Relaxed structures from a DFT study of Si on C's site at the Si core of the Lomer edge dislocation in SiC (F-43m)

They can include metastable forms and reference structures, such as a clean host or a free molecule. Learned potentials proposed many of the starting structures, and made any amorphous part.

The defect in the dipole's cell (C279Si281), relaxed in r2SCAN:
560
Lattice="15.3561 -15.482 -1.5404 15.3562 15.482 1.5401 0 0 12.3218" pbc="T T T"
Si 15.309 -13.823 -0.001
C 13.915 -12.652 0.001
C 16.971 -12.723 0.001
Si 15.75 -9.397 0
Si 18.827 -9.434 0.002
Si 12.741 -9.322 0
Si 9.73 -9.209 0
C 14.279 -8.267 0
C 17.313 -8.299 0
C 20.432 -8.344 0.001
C 8.188 -8.198 0
C 11.274 -8.212 0
Si 6.65 -5.166 0
Si 9.733 -5.17 0
Si 12.741 -5.079 0
Si 15.733 -4.988 0
Si 18.82 -4.944 0
Si 21.965 -4.872 0
Si 25.119 -4.873 0
C 8.193 -4.184 0
C 5.172 -4.071 0
C 11.205 -4.068 0
C 14.167 -3.908 0
C 17.215 -3.858 0
C 20.338 -3.786 0
C 26.744 -3.788 0
C 23.542 -3.687 0
Si 7.153 -1.234 0
Si 9.39 -1.107 0
Si 3.996 -0.798 0
Si 12.2 -0.684 0
Si 1.076 -0.587 0
Si 15.249 -0.584 0
Si 18.353 -0.514 0
Si 28.714 -0.516 0
Si 21.548 -0.362 0
Si 25.531 -0.362 0
C 15.068 -14.908 1.54
Si 14.075 -11.565 1.541
Si 17.124 -11.627 1.542
C 15.665 -10.488 1.541
C 12.679 -10.377 1.541
Si 8.189 -7.187 1.541
Si 11.277 -7.192 1.541
Si 14.291 -7.199 1.541
Si 17.325 -7.187 1.541
Si 20.435 -7.194 1.541
Si 23.544 -7.196 1.541
C 6.641 -6.181 1.541
C 9.739 -6.183 1.541
C 12.782 -6.123 1.541
C 15.788 -6.08 1.54
C 18.866 -6.068 1.54
C 21.988 -6.027 1.54
Si 14.044 -2.824 1.54
Si 17.096 -2.757 1.54
Si 20.255 -2.662 1.54
Si 26.826 -2.665 1.541
Si 23.542 -2.532 1.54
C 12.45 -1.763 1.541
C 15.465 -1.67 1.54
C 18.558 -1.609 1.54
C 28.519 -1.614 1.541
C 21.77 -1.477 1.54
C 25.312 -1.478 1.54
Si 10.143 1.44 1.549
Si 3.044 1.589 1.542
Si 13.325 1.598 1.541
Si 16.415 1.662 1.54
Si 19.437 1.758 1.54
Si 27.646 1.757 1.54
Si 22.253 2.086 1.541
Si 24.831 2.085 1.54
C 11.594 2.659 1.541
C 14.76 2.757 1.54
C 17.813 2.829 1.54
C 20.699 3.048 1.541
C 26.386 3.047 1.54
C 23.543 3.322 1.54
Si 6.625 5.961 1.544
Si 9.759 5.963 1.543
Si 12.902 6.042 1.541
Si 15.981 6.083 1.54
Si 18.992 6.161 1.541
Si 22.002 6.273 1.54
C 8.19 7.124 1.541
C 11.302 7.138 1.541
C 14.415 7.176 1.54
C 17.452 7.214 1.54
C 20.46 7.272 1.541
Si 18.989 10.401 1.54
Si 12.906 10.534 1.54
Si 15.989 10.483 1.54
C 14.508 11.618 1.54
C 17.553 11.561 1.54
C 18.749 -10.534 1.554
Si 8.204 -3.21 1.565
Si 5.237 -3.042 1.55
Si 11.142 -3.037 1.55
C 6.775 -2.112 1.585
C 9.625 -2.081 1.564
C 3.886 -1.812 1.571
C 8.238 2.484 1.587
C 4.78 2.714 1.578
Si 6.364 1.618 1.764
Si 15.317 -13.821 3.08
C 13.919 -12.654 3.08
C 16.971 -12.724 3.08
Si 15.749 -9.395 3.081
Si 18.822 -9.423 3.087
Si 12.741 -9.323 3.081
Si 9.731 -9.21 3.081
C 14.278 -8.266 3.081
C 17.309 -8.292 3.084
C 20.431 -8.338 3.083
C 8.189 -8.199 3.081
C 11.274 -8.212 3.081
Si 6.649 -5.174 3.087
Si 9.737 -5.18 3.09
Si 12.742 -5.081 3.085
Si 15.732 -4.987 3.08
Si 18.82 -4.942 3.08
Si 21.965 -4.871 3.08
Si 25.121 -4.872 3.081
C 8.199 -4.206 3.099
C 5.172 -4.077 3.091
C 11.206 -4.074 3.089
C 14.165 -3.907 3.081
C 17.214 -3.857 3.08
C 20.338 -3.785 3.08
C 26.746 -3.788 3.081
C 23.543 -3.686 3.08
Si 7.04 -1.042 3.085
Si 9.342 -1.049 3.083
Si 4.176 -0.682 3.085
Si 12.197 -0.68 3.081
Si 1.122 -0.589 3.079
Si 15.248 -0.583 3.081
Si 18.353 -0.514 3.08
Si 28.731 -0.517 3.08
Si 21.549 -0.362 3.08
Si 25.536 -0.363 3.08
C 5.915 0.387 3.148
C 10.475 0.375 3.083
C 2.802 0.512 3.082
C 13.574 0.515 3.081
C 16.662 0.576 3.081
C 19.76 0.673 3.08
C 27.326 0.673 3.081
C 22.725 1.069 3.08
C 24.362 1.069 3.08
Si 8.219 3.632 3.11
Si 4.893 3.801 3.101
Si 11.47 3.768 3.084
Si 14.607 3.85 3.081
Si 17.656 3.916 3.081
Si 20.608 4.099 3.081
Si 26.479 4.099 3.08
Si 23.544 4.287 3.08
C 6.601 4.808 3.09
C 9.795 4.815 3.093
C 12.972 4.924 3.081
C 16.065 4.991 3.081
C 19.053 5.106 3.08
C 22.013 5.268 3.08
C 25.075 5.268 3.08
Si 11.297 8.287 3.082
Si 14.402 8.287 3.081
Si 17.44 8.281 3.081
Si 20.458 8.292 3.081
C 12.863 9.41 3.081
C 15.937 9.393 3.082
C 18.949 9.357 3.082
C 9.743 9.455 3.081
Si 17.659 12.628 3.096
Si 14.623 12.718 3.082
C 16.249 13.801 3.082
C 15.07 -14.907 4.621
Si 14.077 -11.566 4.62
Si 17.126 -11.629 4.621
C 15.667 -10.489 4.621
C 18.758 -10.547 4.621
C 12.681 -10.378 4.62
Si 8.19 -7.191 4.623
Si 11.279 -7.197 4.624
Si 14.291 -7.199 4.622
Si 17.321 -7.181 4.621
Si 20.434 -7.19 4.621
Si 23.545 -7.192 4.621
C 6.64 -6.189 4.625
C 9.741 -6.192 4.627
C 12.782 -6.125 4.624
C 15.785 -6.077 4.621
C 18.865 -6.065 4.621
C 21.988 -6.024 4.621
Si 8.191 -3.185 4.625
Si 5.252 -3.025 4.623
Si 11.126 -3.023 4.623
Si 14.04 -2.822 4.621
Si 17.094 -2.756 4.621
Si 20.255 -2.662 4.621
Si 26.832 -2.664 4.621
Si 23.543 -2.532 4.621
C 6.774 -2.058 4.623
C 9.605 -2.055 4.624
C 3.931 -1.765 4.623
C 12.444 -1.761 4.621
C 15.462 -1.67 4.621
C 18.557 -1.609 4.621
C 28.529 -1.611 4.621
C 21.77 -1.477 4.621
C 25.317 -1.478 4.621
Si 10.139 1.44 4.623
Si 3.051 1.601 4.622
Si 13.325 1.598 4.621
Si 16.416 1.661 4.621
Si 19.438 1.758 4.621
Si 27.65 1.758 4.62
Si 22.255 2.086 4.621
Si 24.833 2.085 4.62
C 8.2 2.43 4.628
C 4.78 2.67 4.628
C 11.594 2.659 4.621
C 14.76 2.757 4.621
C 17.814 2.828 4.621
C 20.7 3.047 4.62
C 26.388 3.046 4.62
C 23.544 3.322 4.62
Si 6.623 5.966 4.626
Si 9.762 5.969 4.627
Si 12.903 6.043 4.622
Si 15.982 6.082 4.621
Si 18.992 6.16 4.621
Si 22.002 6.272 4.621
C 8.191 7.127 4.624
C 11.304 7.143 4.624
C 14.416 7.177 4.622
C 17.452 7.213 4.621
C 20.46 7.27 4.621
Si 18.989 10.397 4.627
Si 12.908 10.536 4.622
Si 15.989 10.482 4.626
C 14.511 11.619 4.622
C 17.551 11.554 4.632
Si 6.228 1.439 4.655
Si 15.317 -13.821 6.161
C 13.919 -12.654 6.161
C 16.971 -12.724 6.161
Si 15.75 -9.396 6.16
Si 18.822 -9.423 6.155
Si 12.743 -9.326 6.161
Si 9.732 -9.213 6.161
C 14.28 -8.268 6.161
C 17.31 -8.292 6.158
C 20.431 -8.338 6.158
C 8.189 -8.204 6.161
C 11.276 -8.218 6.161
Si 6.65 -5.171 6.161
Si 9.73 -5.172 6.161
Si 12.737 -5.077 6.161
Si 15.73 -4.986 6.162
Si 18.819 -4.942 6.161
Si 21.966 -4.871 6.161
Si 25.122 -4.872 6.161
C 8.19 -4.189 6.161
C 5.178 -4.067 6.161
C 11.198 -4.066 6.161
C 14.163 -3.906 6.162
C 17.213 -3.856 6.161
C 20.338 -3.785 6.161
C 26.749 -3.787 6.161
C 23.544 -3.686 6.161
Si 7.036 -1.045 6.161
Si 9.337 -1.043 6.161
Si 4.177 -0.682 6.161
Si 12.195 -0.678 6.161
Si 1.127 -0.584 6.161
Si 15.248 -0.583 6.161
Si 18.353 -0.514 6.161
Si 28.734 -0.515 6.161
Si 21.549 -0.362 6.161
Si 25.538 -0.363 6.161
C 5.894 0.373 6.161
C 10.475 0.377 6.161
C 2.802 0.514 6.161
C 13.573 0.515 6.161
C 16.662 0.576 6.161
C 19.76 0.673 6.161
C 27.328 0.673 6.161
C 22.725 1.069 6.161
C 24.363 1.069 6.161
Si 8.195 3.596 6.161
Si 4.906 3.779 6.161
Si 11.467 3.767 6.161
Si 14.606 3.849 6.161
Si 17.656 3.916 6.161
Si 20.608 4.098 6.161
Si 26.481 4.098 6.161
Si 23.545 4.286 6.161
C 6.598 4.8 6.161
C 9.784 4.801 6.161
C 12.97 4.923 6.161
C 16.065 4.99 6.161
C 19.052 5.104 6.16
C 22.013 5.266 6.16
C 25.076 5.266 6.16
Si 11.3 8.291 6.162
Si 14.403 8.287 6.163
Si 17.44 8.279 6.163
Si 20.457 8.287 6.163
C 12.866 9.412 6.162
C 15.938 9.392 6.165
C 18.95 9.353 6.165
C 9.744 9.457 6.161
Si 14.635 12.722 6.161
Si 17.688 12.653 6.162
C 16.268 13.809 6.162
C 15.068 -14.908 7.702
Si 14.076 -11.566 7.701
Si 17.125 -11.627 7.7
C 15.665 -10.489 7.701
C 18.749 -10.534 7.688
C 12.68 -10.378 7.702
Si 8.19 -7.191 7.699
Si 11.279 -7.197 7.699
Si 14.292 -7.2 7.7
Si 17.325 -7.187 7.701
Si 20.435 -7.194 7.701
Si 23.545 -7.196 7.7
C 6.64 -6.189 7.698
C 9.742 -6.192 7.696
C 12.783 -6.126 7.699
C 15.788 -6.08 7.701
C 18.866 -6.068 7.701
C 21.988 -6.027 7.701
Si 8.191 -3.185 7.698
Si 5.252 -3.025 7.7
Si 11.126 -3.023 7.7
Si 14.04 -2.822 7.702
Si 17.095 -2.756 7.702
Si 20.255 -2.662 7.702
Si 26.832 -2.664 7.701
Si 23.543 -2.532 7.701
C 6.774 -2.058 7.699
C 9.605 -2.055 7.698
C 3.931 -1.765 7.7
C 12.444 -1.761 7.701
C 15.462 -1.669 7.701
C 18.557 -1.609 7.702
C 28.529 -1.611 7.701
C 21.77 -1.477 7.701
C 25.317 -1.478 7.701
Si 6.228 1.439 7.667
Si 10.139 1.44 7.699
Si 3.051 1.601 7.7
Si 13.325 1.598 7.701
Si 16.416 1.662 7.701
Si 19.438 1.758 7.701
Si 27.65 1.758 7.701
Si 22.255 2.086 7.701
Si 24.833 2.085 7.701
C 8.201 2.43 7.694
C 4.78 2.67 7.694
C 11.594 2.659 7.701
C 14.76 2.757 7.701
C 17.814 2.828 7.701
C 20.7 3.047 7.701
C 26.388 3.047 7.701
C 23.544 3.322 7.701
Si 6.623 5.966 7.697
Si 9.762 5.969 7.695
Si 12.902 6.042 7.701
Si 15.981 6.081 7.701
Si 18.991 6.157 7.701
Si 22.002 6.269 7.701
C 8.191 7.127 7.699
C 11.304 7.142 7.698
C 14.415 7.174 7.701
C 17.451 7.21 7.701
C 20.459 7.266 7.701
Si 18.996 10.403 7.701
Si 12.912 10.537 7.702
Si 15.998 10.488 7.702
C 14.517 11.622 7.702
C 17.566 11.569 7.701
Si 15.309 -13.823 9.243
C 13.915 -12.653 9.241
C 16.971 -12.723 9.241
Si 15.75 -9.397 9.242
Si 18.827 -9.434 9.24
Si 12.741 -9.323 9.242
Si 9.731 -9.21 9.242
C 14.28 -8.267 9.241
C 17.313 -8.299 9.242
C 20.433 -8.344 9.241
C 8.189 -8.199 9.242
C 11.274 -8.213 9.242
Si 6.649 -5.174 9.235
Si 9.737 -5.18 9.233
Si 12.743 -5.081 9.237
Si 15.733 -4.988 9.241
Si 18.82 -4.944 9.242
Si 21.965 -4.872 9.241
Si 25.12 -4.873 9.241
C 8.199 -4.206 9.223
C 5.172 -4.077 9.231
C 11.207 -4.074 9.233
C 14.166 -3.908 9.241
C 17.215 -3.858 9.241
C 20.338 -3.786 9.242
C 26.746 -3.788 9.241
C 23.542 -3.687 9.241
Si 7.04 -1.042 9.237
Si 9.342 -1.049 9.24
Si 4.176 -0.682 9.238
Si 12.198 -0.68 9.241
Si 1.122 -0.589 9.243
Si 15.248 -0.583 9.242
Si 18.353 -0.514 9.242
Si 28.731 -0.517 9.242
Si 21.549 -0.362 9.242
Si 25.536 -0.363 9.242
C 5.915 0.387 9.175
C 10.475 0.376 9.239
C 2.802 0.512 9.241
C 13.574 0.515 9.242
C 16.662 0.576 9.242
C 19.76 0.674 9.242
C 27.326 0.673 9.241
C 22.725 1.07 9.242
C 24.362 1.069 9.242
Si 8.219 3.632 9.212
Si 4.893 3.801 9.221
Si 11.47 3.768 9.239
Si 14.607 3.849 9.241
Si 17.656 3.916 9.242
Si 20.608 4.098 9.242
Si 26.48 4.098 9.242
Si 23.544 4.286 9.242
C 6.601 4.808 9.232
C 9.794 4.815 9.229
C 12.972 4.923 9.241
C 16.065 4.99 9.242
C 19.052 5.104 9.242
C 22.013 5.266 9.242
C 25.075 5.266 9.242
Si 11.297 8.287 9.241
Si 14.402 8.286 9.24
Si 17.44 8.279 9.24
Si 20.457 8.287 9.24
C 12.864 9.41 9.241
C 15.938 9.391 9.238
C 18.95 9.353 9.238
C 9.744 9.455 9.241
Si 14.635 12.722 9.242
Si 17.688 12.653 9.24
C 16.268 13.809 9.241
Si 6.364 1.618 10.559
C 6.775 -2.112 10.737
C 8.237 2.484 10.736
C 4.78 2.714 10.745
C 15.029 -14.91 10.782
Si 14.076 -11.565 10.782
Si 17.128 -11.631 10.782
C 18.762 -10.554 10.782
C 15.668 -10.49 10.782
C 12.68 -10.377 10.782
Si 8.189 -7.187 10.781
Si 11.277 -7.193 10.782
Si 14.291 -7.199 10.781
Si 17.325 -7.189 10.782
Si 20.435 -7.196 10.782
Si 23.545 -7.197 10.782
C 6.641 -6.181 10.781
C 9.739 -6.184 10.781
C 12.782 -6.124 10.781
C 15.789 -6.081 10.781
C 18.867 -6.07 10.782
C 21.988 -6.028 10.782
Si 8.204 -3.21 10.757
Si 5.237 -3.043 10.772
Si 11.142 -3.037 10.772
Si 14.044 -2.824 10.782
Si 17.096 -2.757 10.782
Si 20.255 -2.662 10.782
Si 26.826 -2.665 10.781
Si 23.542 -2.532 10.782
C 9.625 -2.081 10.758
C 3.886 -1.812 10.752
C 12.45 -1.763 10.781
C 15.465 -1.67 10.782
C 18.558 -1.609 10.782
C 28.519 -1.614 10.781
C 21.77 -1.477 10.782
C 25.312 -1.478 10.782
Si 10.143 1.44 10.773
Si 3.044 1.589 10.781
Si 13.325 1.598 10.781
Si 16.415 1.662 10.782
Si 19.437 1.758 10.782
Si 27.647 1.757 10.782
Si 22.253 2.086 10.782
Si 24.831 2.085 10.782
C 11.594 2.658 10.781
C 14.76 2.757 10.782
C 17.813 2.829 10.782
C 20.699 3.047 10.782
C 26.386 3.047 10.782
C 23.543 3.322 10.782
Si 6.625 5.961 10.778
Si 9.759 5.963 10.779
Si 12.902 6.041 10.782
Si 15.981 6.082 10.782
Si 18.992 6.159 10.782
Si 22.002 6.272 10.782
C 8.191 7.124 10.781
C 11.302 7.138 10.781
C 14.415 7.176 10.781
C 17.452 7.213 10.781
C 20.46 7.27 10.782
Si 18.989 10.397 10.776
Si 12.907 10.535 10.781
Si 15.989 10.481 10.776
C 14.511 11.618 10.78
C 17.551 11.554 10.77
C 10.456 0.374 12.322
C 2.711 0.497 12.322
Si 5.889 0.458 12.322
C 13.571 0.515 12.322
C 16.661 0.576 12.322
C 19.759 0.674 12.322
C 27.312 0.672 12.322
C 22.722 1.07 12.322
C 24.357 1.069 12.322
Si 8.199 3.612 12.322
Si 4.919 3.777 12.322
Si 11.468 3.765 12.322
Si 14.606 3.85 12.322
Si 17.656 3.917 12.322
Si 20.608 4.099 12.322
Si 26.479 4.099 12.322
Si 23.544 4.287 12.322
C 6.605 4.801 12.322
C 9.786 4.8 12.322
C 12.97 4.923 12.322
C 16.065 4.991 12.322
C 19.052 5.106 12.322
C 22.013 5.268 12.322
C 25.075 5.268 12.322
Si 11.297 8.286 12.322
Si 14.402 8.287 12.321
Si 17.44 8.281 12.321
Si 20.458 8.292 12.322
C 12.862 9.409 12.322
C 15.937 9.393 12.32
C 18.949 9.357 12.321
C 9.743 9.454 12.322
Si 17.659 12.628 12.306
Si 14.623 12.718 12.321
C 16.249 13.801 12.32
